Relaxed structures from a DFT study of gaseous NiCpH; name: (cyclopentadienyl)hydridonickel

They can include metastable forms and fragments. An ion may have rearranged or come apart. Learned potentials proposed many of the starting structures.

The cation of NiCpH (5 C, 6 H and 1 Ni atoms, charge +1, doublet), relaxed in ωB97X-D3(BJ):
12
pbc="F F F"
Ni -0.957 -1.177 -0.943
C -0.67 0.881 0.44
C -0.304 -0.438 1.075
C 0.699 -1.033 0.359
C 0.933 -0.242 -0.87
C 0.067 0.819 -0.874
H -0.267 1.705 1.048
H -0.687 -0.781 2.027
H 1.246 -1.924 0.638
H 1.676 -0.466 -1.623
H 0.011 1.582 -1.638
H -1.745 1.074 0.361

The anion of NiCpH (5 C, 6 H and 1 Ni atoms, charge -1, doublet), relaxed in ωB97X-D3(BJ):
12
pbc="F F F"
Ni -1.154 -0.41 -0.969
C 0.662 -1.061 0.231
C 0.955 -0.131 -0.807
C 0.422 1.128 -0.41
C -0.143 0.979 0.884
C 0.004 -0.362 1.277
H 0.938 -2.107 0.241
H 1.516 -0.334 -1.709
H 0.482 2.048 -0.975
H -0.657 1.753 1.441
H -0.375 -0.804 2.19
H -2.651 -0.698 -1.393
